Relaxed surfaces of SeS4Cd5 (I-4)

Miller indices refer to the conventional cell with roughly a = 9.3 Å, c = 5.9 Å. A slab's termination, or an adsorbate's site, needn't be the most stable one. Unless it was free, the lattice is the bulk crystal's, which may come from another functional.

A (210) slab (25 Cd, 20 S and 5 Se atoms), relaxed in r2SCAN+rVV10:
50
Lattice="5.9 0 0 0 20.8553 0 0 0 22.8333" pbc="T T F"
Se 2.914 6.263 6.968
S 2.925 2.113 7.12
S 2.937 10.443 7.134
S 2.953 14.602 7.092
S 2.921 18.718 7.098
Cd 4.027 20.839 7.647
Cd 4.175 4.15 7.709
Cd 4.157 8.385 7.706
Cd 4.102 12.523 7.723
Cd 4.132 16.67 7.717
Cd 1.588 6.274 9.24
Cd 1.551 14.583 9.182
Se 0.111 0.001 9.321
Cd 1.64 2.155 9.284
Cd 1.594 10.422 9.262
S 0.112 12.492 9.321
S 0.114 16.674 9.342
Cd 1.644 18.705 9.267
S 0.119 4.193 9.37
S 0.112 8.352 9.359
Cd 4.471 0.015 11.449
Cd 4.522 4.171 11.417
S 3.018 6.233 11.381
Cd 4.471 8.327 11.384
S 3.027 10.428 11.401
Cd 4.573 12.46 11.406
Se 3.013 14.599 11.417
Cd 4.573 16.738 11.428
S 3.027 18.769 11.432
S 3.018 2.109 11.453
S 0.119 4.149 13.463
Cd 1.64 6.187 13.549
Se 0.111 8.341 13.512
S 0.114 12.523 13.491
S 0.112 16.705 13.512
S 0.112 20.846 13.474
Cd 1.588 2.068 13.593
Cd 1.644 10.492 13.566
Cd 1.594 18.775 13.571
Cd 1.551 14.614 13.651
Cd 4.175 4.192 15.125
Cd 4.132 12.527 15.116
Cd 4.102 16.674 15.11
Cd 4.157 20.813 15.128
Cd 4.027 8.358 15.186
S 2.925 6.23 15.713
S 2.921 10.479 15.735
S 2.953 14.596 15.741
S 2.937 18.754 15.699
Se 2.914 2.079 15.866

A (132) slab (25 Cd, 20 S and 5 Se atoms), relaxed in r2SCAN+rVV10 with the first 10 atoms held:
50
Lattice="7.2247 0 0 -2.4066 17.0294 0 0 0 22.8609" pbc="T T F"
S 6.01 3.425 11.428
Cd 1.172 4.269 11.361
S 1.187 6.806 11.448
Cd 3.598 7.585 11.426
Se 3.614 10.218 11.435
S -1.186 13.628 11.419
Cd 1.206 14.475 11.435
S 1.219 17.013 11.444
Cd 5.994 0.892 11.499
Cd -1.128 11.096 11.452
Se 1.109 6.899 7.014
S 3.508 0.054 7.123
S 5.92 3.483 7.124
S 3.576 10.266 7.111
S -1.253 13.635 7.148
Cd 5.66 1.104 7.664
Cd 0.888 4.435 7.704
Cd 3.361 7.897 7.746
Cd -1.498 11.264 7.75
Cd 0.878 14.715 7.743
Cd 2.415 11.067 9.193
Cd 2.51 0.852 9.296
S 2.445 3.398 9.345
Cd 4.848 4.24 9.274
Cd 0.045 7.643 9.303
Cd 4.832 14.372 9.264
S 4.864 6.782 9.383
S 0.039 10.192 9.383
S 2.412 13.604 9.365
Se -2.383 17.009 9.368
Se 2.439 3.382 13.496
S 4.854 6.802 13.498
S 0.035 10.203 13.52
S 2.444 13.605 13.478
S -2.393 16.996 13.512
Cd 2.432 0.744 13.597
Cd 4.922 4.265 13.604
Cd 0.025 7.659 13.584
Cd 4.855 14.443 13.558
Cd 2.42 11.07 13.674
Cd 5.722 1.086 15.145
Cd 3.295 7.878 15.113
Cd -1.533 11.24 15.148
Cd 0.951 14.692 15.14
Cd 0.862 4.529 15.195
S 3.574 0.04 15.728
S 1.118 6.91 15.727
S 5.948 3.458 15.755
S 3.535 10.238 15.768
Se -1.308 13.699 15.851

A (310) slab (40 Cd, 32 S and 8 Se atoms), relaxed in r2SCAN+rVV10 with the first 30 atoms held:
80
Lattice="11.7999 0 0 2.95 14.7469 0 0 0 26.1775" pbc="T T F"
Cd 4.367 0.311 11.081
Cd 10.267 0.311 11.081
S 5.902 12.974 11.345
S 11.802 12.974 11.345
Cd 7.433 10.967 11.601
Cd 13.333 10.967 11.601
Se 5.9 8.848 11.912
Se 11.8 8.848 11.912
Cd 1.533 6.73 12.224
Cd 7.433 6.73 12.224
S 5.902 4.722 12.48
S 11.802 4.722 12.48
Cd 1.417 2.638 12.743
Cd 7.317 2.638 12.743
S 5.898 0.567 13.089
S 11.798 0.567 13.089
Cd 4.425 13.272 13.387
Cd 10.325 13.272 13.387
S 2.948 11.23 13.685
S 8.848 11.23 13.685
Cd 4.367 9.159 14.031
Cd 10.267 9.159 14.031
S 2.952 7.075 14.294
S 8.852 7.075 14.294
Cd 4.483 5.068 14.55
Cd 10.383 5.068 14.55
Se 2.95 2.949 14.862
Se 8.85 2.949 14.862
Cd 4.483 0.831 15.173
Cd 10.383 0.831 15.173
S 11.957 12.618 7.075
S 5.75 8.158 7.63
S 11.733 8.266 7.64
Cd 12.712 10.526 7.855
S 5.725 4.077 8.236
S 11.686 4.185 8.275
Cd 7.404 9.614 8.401
Cd 6.93 6.142 8.579
Cd 12.87 6.307 8.568
Se 11.536 0.065 8.738
Se 8.575 14.698 8.805
Cd 10.592 13.062 9.007
Cd 6.937 2.1 9.109
Cd 1.066 2.206 9.143
S 2.951 10.638 9.503
S 9.026 10.787 9.616
Cd 10.389 8.591 9.715
Cd 4.014 12.902 9.711
Cd 4.346 8.568 9.76
S 8.849 6.55 10.115
S 2.984 6.478 10.162
Cd 4.451 4.404 10.381
Cd 10.321 4.447 10.368
S 8.83 2.407 10.717
S 2.948 2.397 10.763
S 5.961 13.486 15.383
S 11.786 13.553 15.439
Cd 7.405 11.419 15.811
Cd 13.276 11.541 15.789
S 11.841 9.429 16.013
S 5.898 9.33 16.057
Cd 7.469 7.293 16.396
Cd 13.244 7.346 16.361
Cd 0.945 3.078 16.531
S 6.097 5.11 16.537
S 11.753 5.35 16.69
Cd 4.125 13.816 17.001
Cd 9.908 13.774 17.084
S 5.724 1.121 17.323
Cd 7.571 2.788 17.282
S 11.646 1.09 17.357
Cd 4.021 9.762 17.639
Cd 9.974 9.572 17.653
Cd 4.493 6.29 17.767
Se 8.685 11.742 18.077
Se 2.761 11.9 18.071
Cd 9.698 5.366 18.347
S 8.744 7.632 18.512
S 2.815 7.727 18.518
S 9.025 3.253 19.138

A (121) slab (20 Cd, 16 S and 4 Se atoms), relaxed in r2SCAN+rVV10 with the first 16 atoms held:
40
Lattice="7.2247 0 0 -3.6111 10.4287 0 0 0 27.4272" pbc="T T F"
Cd 2.408 -0.001 11.222
S 3.63 9.595 11.376
Cd 3.687 7.121 11.915
Se 1.205 6.257 12.073
Cd 1.189 3.675 12.591
S 6.003 2.916 12.768
Cd 5.988 0.414 13.191
S -0.01 10.028 13.425
Cd -0.026 7.561 14.002
S 4.83 6.659 14.129
Cd 4.817 4.171 14.628
S 2.425 3.338 14.782
Cd 2.483 0.864 15.321
Se 0 0 15.479
Cd 3.598 7.847 15.997
S 1.187 7.088 16.174
S 3.406 8.718 7.143
S 0.977 5.453 7.745
Cd -1.679 8.978 8.018
Cd 3.116 6.478 8.263
Se 5.81 2.171 8.36
Cd 0.848 3.255 8.878
Cd 2.539 10.17 9.139
S 0.155 9.12 9.463
Cd -0.007 6.535 9.806
S 4.776 5.832 9.985
Cd 4.837 3.275 10.552
S 2.396 2.48 10.651
S -1.196 3.741 16.799
Cd 1.222 4.618 16.76
S 3.672 0.267 17.454
Cd 5.993 1.282 17.536
S -2.386 7.525 18.169
Cd 4.478 5.074 18.269
Cd 0.08 8.198 18.287
Cd 2.133 1.63 18.846
Se 2.261 4.187 19.124
Cd 3.131 8.851 19.638
S -0.04 0.848 19.674
S 1.22 7.623 20.323
